Relaxed surfaces of CaSnTeO6 (P312)

Miller indices refer to the conventional cell with roughly a = 5.3 Å, c = 5.0 Å. A slab's termination, or an adsorbate's site, needn't be the most stable one. Unless it was free, the lattice is the bulk crystal's, which may come from another functional.

A (0001) slab (6 Ca, 36 O, 6 Sn and 6 Te atoms), relaxed in r2SCAN:
54
Lattice="5.2821 0 0 0 9.1489 0 0 0 30.0397" pbc="T T F"
Ca 5.226 9.102 8.038
O 3.597 2.695 8.827
O 3.22 0.05 8.869
O 1.048 1.64 8.891
O 0.661 4.678 8.904
O 3.781 6.406 8.854
O 0.969 7.417 8.928
Sn 5.261 3.091 9.942
Te 2.647 1.544 10
Te 0 6.081 9.982
Sn 2.666 7.584 10.071
O 1.937 0.096 11.078
O 4.264 1.609 11.063
O 1.736 2.866 11.051
O 4.518 4.667 11.076
O 1.591 6.189 11.107
O 4.44 7.458 11.109
Ca 0.01 0.016 12.531
Ca 2.631 4.56 12.507
O 3.342 0.085 13.933
O 1.053 1.644 13.932
O 3.543 2.848 13.93
O 0.7 4.663 13.932
O 3.676 6.208 13.934
O 0.89 7.434 13.936
Te 2.647 1.526 15.024
Sn 0.004 3.051 15.02
Te 5.276 6.101 15.016
Sn 2.637 7.626 15.02
O 1.941 0.088 16.107
O 4.247 1.633 16.106
O 1.751 2.859 16.103
O 4.581 4.66 16.107
O 1.588 6.219 16.108
O 4.38 7.423 16.109
Ca 2.631 4.591 17.509
Ca 0.01 9.135 17.532
O 1.05 1.614 18.933
O 3.483 2.884 18.93
O 3.405 0.093 18.964
O 0.704 4.671 18.961
O 3.659 6.184 18.977
O 0.905 7.441 18.989
Sn 5.257 3.01 19.969
Te 5.276 6.118 20.039
Te 2.641 1.506 20.058
Sn 2.663 7.665 20.097
O 1.98 0.104 21.136
O 1.672 2.843 21.111
O 1.593 6.214 21.149
O 4.142 1.832 21.186
O 4.703 4.625 21.171
O 4.326 7.269 21.213
Ca 2.697 4.528 22.002

A (0001) slab (3 Ca, 18 O, 3 Sn and 3 Te atoms), relaxed in r2SCAN with the first 9 atoms held:
27
Lattice="5.2821 0 0 -2.6411 4.5744 0 0 0 28.6225" pbc="T T F"
Ca 0 0 12.517
O 3.344 0.085 13.934
O 1.043 1.636 13.934
O 3.536 2.854 13.934
Te 2.641 1.525 15.02
Sn 0 3.05 15.02
O 1.938 0.085 16.106
O 4.239 1.636 16.106
O 1.746 2.854 16.106
Ca 0 0 7.826
O 3.231 0.047 8.648
O 1.066 1.753 8.648
O 3.626 2.775 8.648
Te 2.641 1.525 9.857
Sn 0 3.05 9.887
O 1.84 0.07 10.877
O 4.301 1.559 10.877
O 1.782 2.946 10.877
Ca 0 0 17.699
O 3.313 0.071 18.924
O 1.046 1.67 18.924
O 3.564 2.833 18.924
Te 2.641 1.525 20.051
Sn 0 3.05 20.136
O 1.928 0.107 21.098
O 4.226 1.616 21.098
O 1.769 2.852 21.098

A (10-11) slab (4 Ca, 24 O, 4 Sn and 4 Te atoms), relaxed in r2SCAN with the first 15 atoms held:
36
Lattice="5.2821 0 0 2.6411 6.7817 0 0 0 27.5155" pbc="T T F"
Sn 2.641 4.516 11.475
O 3.684 2.76 11.786
Ca 2.641 0.61 12.038
O 4.387 5.185 12.352
Te 5.282 3.487 12.601
O 0.703 1.714 12.931
O 6.88 4.364 13.251
O 3.536 0.496 14.264
O 4.579 3.318 14.396
Sn 5.282 1.43 14.852
O 3.684 6.456 15.163
Ca 2.641 4.307 15.415
O 1.746 2.1 15.729
Te 2.641 0.401 15.978
O 5.985 5.41 16.308
O 3.649 6.609 7.586
O 1.966 2.697 7.715
Sn 2.589 0.971 8.249
O 6.306 5.943 8.359
Ca 5.451 3.687 8.638
O 4.455 1.52 8.955
Te 2.654 6.557 9.197
O 3.316 4.76 9.565
O 1.575 0.625 10.008
O 6.18 3.56 10.909
O 7.177 6.379 11.006
O 4.246 1.256 16.659
O 3.618 4.141 17.552
O 1.946 0.237 17.798
Sn 5.335 5.152 18.257
O 6.327 3.334 18.603
Ca 5.211 1.218 18.732
Te 2.769 3.978 19.226
O 7.079 5.71 19.189
O 3.331 2.328 19.794
O 4.216 4.985 19.965

A (11-22) slab (6 Ca, 36 O, 6 Sn and 6 Te atoms), relaxed in r2SCAN:
54
Lattice="7.2778 0 0 0 9.1489 0 0 0 26.6482" pbc="T T F"
O 6.743 0.076 7.628
O 1.581 1.702 8.397
O 1.767 7.431 8.418
Ca 3.242 9.04 8.795
Te 7.136 1.411 8.923
Sn 7.209 7.624 8.854
O 5.209 1.706 8.974
O 5.134 7.43 9.12
O 4.737 4.681 9.294
O 7.139 2.936 10.112
O 0 0.064 10.236
O 7.032 6.082 10.2
Sn 5.09 3.087 10.49
Te 5.109 6.087 10.513
Ca 1.5 4.592 10.666
O 3.203 6.252 10.881
O 3.084 2.853 10.978
O 2.992 0.092 11.13
O 5.361 4.659 11.812
O 5.251 7.408 11.942
O 5.13 1.67 12.024
Te 3.236 1.542 12.387
Sn 3.244 7.626 12.397
Ca 6.817 9.145 12.528
O 1.332 1.636 12.741
O 1.229 7.438 12.853
O 1.065 4.671 12.989
O 3.517 0.096 13.659
O 3.353 2.864 13.795
O 3.25 6.211 13.907
Ca 5.043 4.57 14.12
Sn 1.338 3.051 14.251
Te 1.346 6.117 14.261
O 6.73 6.244 14.624
O 6.608 2.834 14.706
O 6.499 0.085 14.836
O 1.59 4.667 15.519
O 1.498 7.427 15.67
O 1.379 1.678 15.767
Ca 3.082 0.018 15.982
Te 6.751 1.513 16.135
Sn 6.77 7.661 16.158
O 4.828 1.507 16.448
O 4.582 4.638 16.412
O 4.721 7.51 16.536
O 7.123 0.106 17.355
O 6.726 2.855 17.528
Te 4.724 5.986 17.725
O 6.651 6.281 17.674
Sn 4.651 3.049 17.794
Ca 1.34 4.466 17.853
O 2.815 2.857 18.23
O 3.001 6.277 18.251
O 5.117 4.651 19.02

A (10-12) slab (5 Ca, 30 O, 5 Sn and 5 Te atoms), relaxed in r2SCAN with the first 18 atoms held:
45
Lattice="5.2821 0 0 0 10.4292 0 0 0 26.2941" pbc="T T F"
O 3.344 3.159 11.035
Te 2.641 4.943 11.297
O 1.746 6.63 11.611
O 0.895 1.574 11.902
Ca 2.641 8.82 12.029
O 4.239 5.561 12.196
O 3.684 0.506 12.487
Sn 2.641 2.268 12.761
O 1.938 4.201 12.94
O 0.703 9.575 13.231
Te 0 0.93 13.493
O 4.387 2.617 13.807
O 3.536 7.99 14.098
Ca 0 4.807 14.225
O 1.598 1.548 14.392
O 1.043 6.922 14.683
Sn 0 8.684 14.957
O 4.579 0.188 15.136
O 1.065 9.474 7.468
O 3.7 8.822 7.864
Ca 2.618 6.934 8.215
Sn 2.574 0.085 8.489
O 1.896 1.845 8.516
O 0.472 7.115 8.701
Te 5.279 9.019 8.975
O 4.473 0.31 9.311
O 3.555 5.573 9.684
Ca 0.176 2.388 9.948
O 1.622 9.395 9.96
O 1.064 4.599 10.187
O 4.445 8.229 10.534
Sn 5.267 6.318 10.618
O 3.423 5.56 15.426
Te 2.662 7.339 15.758
O 1.737 9.053 15.972
O 0.983 3.965 16.091
Ca 2.58 0.755 16.503
O 4.193 8.113 16.568
O 3.694 2.834 16.653
Sn 2.717 4.648 17.211
O 2.018 6.552 17.346
O 0.556 1.399 17.559
Te 0.105 3.175 17.576
O 4.402 4.586 18.356
O 1.608 3.696 18.605
